Relaxed structures: P21/c Co2Al9(101) on Fm-3m Cu(110)

2 cells of Co2Al9(101) on 15 of Cu(110), with [010] along [1-11]; the film is strained by +0.5% and −0.5% in the plane and +0.1% along its normal. The learned potential PET-MAD placed the film on the substrate, for up to three pairs of terminations. DFT then relaxed up to 6 Å on each side of the interface, with the rest of the substrate held and the rest of the film rigid, and the same atoms of each slab alone.

The interface (90 Al, 20 Co and 150 Cu atoms), relaxed in r2SCAN+rVV10:
260
Lattice="-5.0479 3.5694 0 -12.6197 -17.8469 0 0 0 38.4" pbc="T T F"
Cu -13.878 -16.064 7.547
Cu -16.402 -12.495 7.547
Cu -13.878 -12.495 7.547
Cu -11.354 -12.495 7.547
Cu -13.878 -8.925 7.547
Cu -11.354 -8.925 7.547
Cu -8.83 -8.925 7.547
Cu -11.354 -5.356 7.547
Cu -8.83 -5.356 7.547
Cu -6.306 -5.356 7.547
Cu -8.83 -1.787 7.547
Cu -6.306 -1.787 7.547
Cu -3.782 -1.787 7.547
Cu -6.306 1.783 7.547
Cu -3.782 1.783 7.547
Cu -15.14 -14.279 8.682
Cu -12.616 -14.279 8.682
Cu -15.14 -10.71 8.682
Cu -12.616 -10.71 8.682
Cu -10.092 -10.71 8.682
Cu -12.616 -7.14 8.682
Cu -10.092 -7.14 8.682
Cu -7.568 -7.141 8.682
Cu -10.092 -3.571 8.682
Cu -7.568 -3.571 8.682
Cu -5.044 -3.571 8.682
Cu -7.568 -0.002 8.682
Cu -5.044 -0.002 8.682
Cu -2.52 -0.002 8.682
Cu -5.044 3.568 8.682
Cu -13.877 -16.062 9.98
Cu -16.401 -12.493 9.98
Cu -13.877 -12.493 9.98
Cu -11.353 -12.493 9.98
Cu -13.877 -8.923 9.98
Cu -11.353 -8.923 9.98
Cu -8.829 -8.923 9.98
Cu -11.353 -5.354 9.98
Cu -8.829 -5.354 9.98
Cu -6.305 -5.354 9.98
Cu -8.829 -1.784 9.98
Cu -6.305 -1.784 9.98
Cu -3.781 -1.784 9.98
Cu -6.305 1.785 9.98
Cu -3.781 1.785 9.98
Cu -15.142 -14.278 11.215
Cu -12.618 -14.278 11.215
Cu -15.142 -10.708 11.215
Cu -12.618 -10.708 11.215
Cu -10.094 -10.708 11.215
Cu -12.618 -7.139 11.215
Cu -10.094 -7.139 11.215
Cu -7.57 -7.139 11.215
Cu -10.094 -3.57 11.215
Cu -7.57 -3.57 11.215
Cu -5.046 -3.57 11.215
Cu -7.57 0 11.215
Cu -5.046 0 11.215
Cu -2.523 0 11.215
Cu -5.047 3.569 11.215
Cu -13.882 -16.062 12.453
Cu -11.358 -16.062 12.453
Cu -13.882 -12.493 12.453
Cu -11.358 -12.493 12.453
Cu -8.834 -12.493 12.453
Cu -11.358 -8.923 12.453
Cu -8.834 -8.924 12.453
Cu -6.31 -8.924 12.453
Cu -8.834 -5.354 12.453
Cu -6.31 -5.354 12.453
Cu -3.786 -5.354 12.453
Cu -6.31 -1.785 12.453
Cu -3.786 -1.785 12.453
Cu -1.262 -1.785 12.453
Cu -3.786 1.785 12.453
Cu -15.16 -14.31 13.679
Cu -12.627 -14.273 13.706
Cu -10.112 -14.223 13.734
Cu -12.65 -10.677 13.671
Cu -7.621 -10.672 13.746
Cu -10.139 -7.103 13.704
Cu -7.622 -7.114 13.7
Cu -5.066 -7.133 13.705
Cu -7.565 -3.587 13.732
Cu -5.042 -3.622 13.74
Cu -7.572 -0.047 13.726
Cu -5.066 -0.027 13.733
Cu -2.541 -0.025 13.724
Cu -5.053 3.534 13.724
Cu -10.145 -10.685 13.76
Cu -13.88 -16.112 14.93
Cu -11.374 -16.066 14.906
Cu -13.933 -12.489 14.878
Cu -6.416 -8.837 14.942
Cu -11.424 -12.452 15.017
Cu -8.948 -8.865 14.978
Cu -11.437 -8.848 14.967
Cu -6.337 -5.401 14.993
Cu -8.889 -5.316 14.963
Cu -8.818 -1.882 15.024
Cu -6.29 -1.884 15.028
Cu -3.808 -1.845 14.962
Cu -1.29 -1.82 14.978
Cu -3.82 1.728 14.998
Cu -8.916 -12.376 15.057
Cu -15.177 -14.338 16.099
Cu -12.719 -10.63 16.061
Cu -12.644 -14.297 16.192
Cu -10.137 -14.198 16.229
Cu -7.723 -7.062 16.214
Cu -10.297 -6.982 16.178
Cu -7.585 -0.105 16.199
Cu -2.572 -0.041 16.233
Cu -7.773 -10.541 16.329
Cu -5.072 -7.161 16.26
Cu -5.049 -3.755 16.296
Cu -7.571 -3.704 16.337
Cu -5.081 -0.05 16.263
Cu -5.053 3.508 16.255
Cu -10.276 -10.624 16.392
Cu -16.414 -12.506 17.317
Cu -13.868 -12.488 17.258
Cu -13.946 -16.121 17.379
Cu -6.539 -8.738 17.447
Cu -3.844 -1.869 17.398
Cu -11.581 -8.703 17.454
Cu -9.138 -8.647 17.47
Cu -6.322 1.742 17.475
Cu -8.985 -5.425 17.571
Cu -6.352 -1.913 17.558
Cu -11.4 -12.566 17.678
Cu -6.37 -5.602 17.668
Cu -8.852 -2.01 17.734
Cu -3.836 1.731 17.691
Cu -8.975 -12.231 17.779
Cu -12.637 -10.638 18.367
Cu -15.208 -14.154 18.461
Cu -2.57 -3.629 18.619
Cu -15.097 -10.832 18.704
Cu -12.53 -14.625 18.753
Cu -10.553 -6.9 18.803
Al -5.2 -3.763 18.816
Cu -2.553 -0.156 18.755
Cu -5.133 -0.098 18.808
Cu -12.673 -17.661 18.864
Cu -7.68 -3.91 18.936
Cu -10.35 -10.304 19.015
Cu -7.935 -9.942 19.04
Cu -5.231 -7.397 18.977
Cu -7.849 -7.195 19.008
Al -13.653 -12.738 19.637
Co -14.398 -15.897 19.74
Cu -4.002 -1.947 19.798
Al -12.273 -8.419 19.983
Al -6.124 1.733 20.03
Co -6.682 -1.932 20.099
Al -9.857 -12.403 20.253
Al -9.492 -8.338 20.482
Al -6.461 -5.883 20.55
Al -9.231 -5.498 20.473
Co -13.266 -10.646 20.556
Al -8.903 -2.602 20.649
Al -15.917 -14.273 20.774
Al -3.498 0.884 20.825
Al -2.788 -3.626 21
Al -15.495 -11.355 21.108
Al -6.886 -8.973 21.143
Al -13.075 -14.966 21.332
Co -8.843 -10.495 21.412
Al -11.153 -10.122 21.544
Al -5.588 -3.528 21.482
Al -0.938 0.342 21.503
Al -5.162 -0.847 21.576
Al -12.157 -12.519 21.719
Co -2.734 -1.313 21.76
Co -8.055 -7 21.869
Co -10.246 -3.969 22.275
Co -16.629 -12.867 22.586
Al -7.327 -1.91 22.666
Al -13.568 -10.466 22.81
Al -7.854 -4.641 22.77
Al -14.312 -13.22 23.048
Al -12.334 -7.753 22.965
Al -6.04 1.287 22.966
Al -9.983 -6.269 23.17
Al -16.293 -15.173 23.331
Al -9.943 -11.847 23.27
Al -9.117 -8.852 23.305
Al -4.891 -5.385 23.425
Al -3.636 -2.913 23.405
Al -2.93 0.057 23.628
Al -11.22 -14.276 23.717
Al -13.529 -15.923 23.899
Al -7.047 -7.073 23.905
Co -6.008 -3.34 23.968
Co -12.32 -12.172 24.078
Al -11.558 -9.95 24.443
Al -5.38 -1.021 24.351
Co -10.924 -7.764 24.91
Al -9.736 -4.108 24.895
Al -16.154 -13.055 25.015
Co -4.685 1.157 24.967
Al -13.988 -11.082 25.345
Al -7.068 -9.278 25.288
Al -7.678 -2.158 25.345
Al -0.758 -0.355 25.288
Al -13.424 -13.708 25.619
Al -7.114 -4.785 25.619
Al -13.292 -8.174 25.703
Al -6.983 0.75 25.703
Al -15.341 -15.635 25.983
Al -10.918 -12.065 25.957
Al -9.031 -6.712 25.983
Al -4.608 -3.141 25.957
Co -13.006 -16.029 26.345
Al -9.79 -9.408 26.306
Co -6.696 -7.106 26.345
Al -3.48 -0.485 26.306
Al -11.15 -14.66 26.762
Al -4.84 -5.737 26.762
Co -14.362 -9.716 27.311
Co -8.053 -0.792 27.311
Al -11.223 -7.351 27.363
Al -4.913 1.572 27.363
Al -16.382 -13.694 27.701
Al -12.028 -10.075 27.655
Al -10.072 -4.77 27.701
Al -5.718 -1.152 27.655
Al -13.962 -12.046 28.024
Al -7.745 -8.591 27.957
Al -7.652 -3.123 28.024
Al -1.435 0.332 27.957
Al -13.384 -14.689 28.282
Al -9.01 -11.104 28.301
Al -7.075 -5.766 28.282
Al -2.7 -2.181 28.301
Al -11.285 -12.749 28.618
Al -4.976 -3.825 28.618
Co -10.099 -9.009 28.812
Co -3.789 -0.086 28.812
Al -9.401 -6.867 29.401
Al -3.091 2.057 29.401
Co -15.019 -13.604 29.712
Co -8.709 -4.681 29.712
Al -13.93 -9.758 29.822
Al -7.621 -0.834 29.822
Al -11.92 -7.92 29.95
Al -5.61 1.004 29.95
Al -10.978 -15.045 30.042
Al -4.668 -6.122 30.042
Al -12.32 -17.373 30.338
Al -11.149 -10.623 30.263
Al -6.01 -8.45 30.338
Al -4.839 -1.699 30.263
Al -8.486 -9.387 30.497
Al -2.176 -0.464 30.497
Al -13.214 -12.335 30.638
Al -6.904 -3.412 30.638
Al -13.562 -15.041 30.957
Al -7.252 -6.118 30.957

The strained slab of P21/c Co2Al9(101) alone (90 Al and 20 Co atoms), relaxed in r2SCAN+rVV10:
110
Lattice="-5.0479 3.5694 0 -12.6197 -17.8469 0 0 0 25.6" pbc="T T F"
Co -14.806 -15.461 7.094
Al -14.072 -13.28 7.188
Al -8.024 -4.459 7.824
Co -13.559 -11.121 7.936
Al -12.438 -7.316 7.896
Co -7.056 -2.248 7.939
Al -5.743 1.628 7.927
Al -10.446 -5.54 8.034
Al -2.745 -3.59 8.203
Al -16.338 -14.367 8.325
Al -9.426 -12.544 8.256
Al -3.258 0.811 8.548
Al -10.675 -15.02 8.599
Al -11.577 -10.096 8.622
Al -9.961 -8.145 8.631
Al -4.155 -5.852 8.551
Al -5.072 -1.085 8.59
Al -6.542 -6.418 8.768
Al -13.397 -15.277 8.885
Al -12.261 -12.707 9.111
Al -5.695 -3.702 9.071
Co -9.275 -10.373 9.28
Co -8.67 -6.317 9.331
Co -2.743 -1.47 9.252
Al -7.563 -8.713 9.486
Al -0.977 -0.038 9.711
Co -10.309 -4.179 10.146
Co -11.752 -16.542 10.177
Al -13.686 -10.664 10.271
Al -7.228 -1.771 10.256
Al -14.453 -13.332 10.519
Al -6.114 0.885 10.536
Al -12.616 -7.958 10.566
Al -8.004 -4.419 10.615
Al -10.232 -11.938 10.852
Al -3.762 -2.992 10.871
Al -3.761 2.508 10.928
Al -10.31 -6.404 10.954
Al -4.938 -5.477 11.193
Al -3.139 -0.133 11.224
Al -11.366 -14.371 11.251
Al -9.434 -9.069 11.292
Al -7.304 -7.037 11.444
Al -13.671 -15.967 11.549
Co -12.518 -12.309 11.646
Co -6.111 -3.415 11.628
Al -11.828 -10.086 12.036
Al -5.48 -1.178 12.09
Al -16.296 -13.139 12.602
Co -11.161 -7.896 12.569
Al -9.971 -4.217 12.599
Co -4.829 1.027 12.589
Al -7.235 -9.371 12.905
Al -0.925 -0.448 12.905
Al -14.155 -11.174 12.962
Al -7.845 -2.251 12.962
Al -13.591 -13.8 13.236
Al -7.281 -4.877 13.236
Al -8.412 -11.836 13.32
Al -2.102 -2.912 13.32
Al -15.508 -15.727 13.601
Al -11.085 -12.157 13.575
Al -9.198 -6.804 13.601
Al -4.775 -3.234 13.575
Al -9.957 -9.501 13.923
Al -3.647 -0.577 13.923
Co -13.173 -16.122 13.963
Co -6.863 -7.198 13.963
Al -11.317 -14.752 14.379
Al -5.007 -5.829 14.379
Co -9.482 -13.377 14.929
Co -3.172 -4.454 14.929
Al -11.39 -7.444 14.98
Al -5.08 1.48 14.98
Al -16.549 -13.786 15.319
Al -12.195 -10.168 15.273
Al -10.239 -4.862 15.319
Al -5.885 -1.245 15.273
Al -14.129 -12.138 15.641
Al -7.912 -8.684 15.575
Al -7.819 -3.215 15.641
Al -1.602 0.239 15.575
Al -13.552 -14.782 15.9
Al -9.177 -11.197 15.918
Al -7.242 -5.858 15.9
Al -2.867 -2.273 15.918
Al -11.452 -12.841 16.236
Al -5.143 -3.918 16.236
Co -10.266 -9.101 16.43
Co -3.956 -0.178 16.43
Al -9.568 -6.959 17.018
Al -3.258 1.964 17.018
Co -15.185 -13.697 17.329
Co -8.876 -4.773 17.329
Al -14.097 -9.85 17.44
Al -7.787 -0.927 17.44
Al -12.087 -8.012 17.567
Al -5.777 0.911 17.567
Al -11.145 -15.138 17.66
Al -4.835 -6.214 17.66
Al -11.316 -10.715 17.881
Al -5.006 -1.792 17.881
Al -12.487 -17.466 17.956
Al -6.177 -8.542 17.956
Al -8.653 -9.48 18.115
Al -2.343 -0.556 18.115
Al -13.381 -12.428 18.255
Al -7.071 -3.504 18.255
Al -13.729 -15.134 18.575
Al -7.419 -6.21 18.575
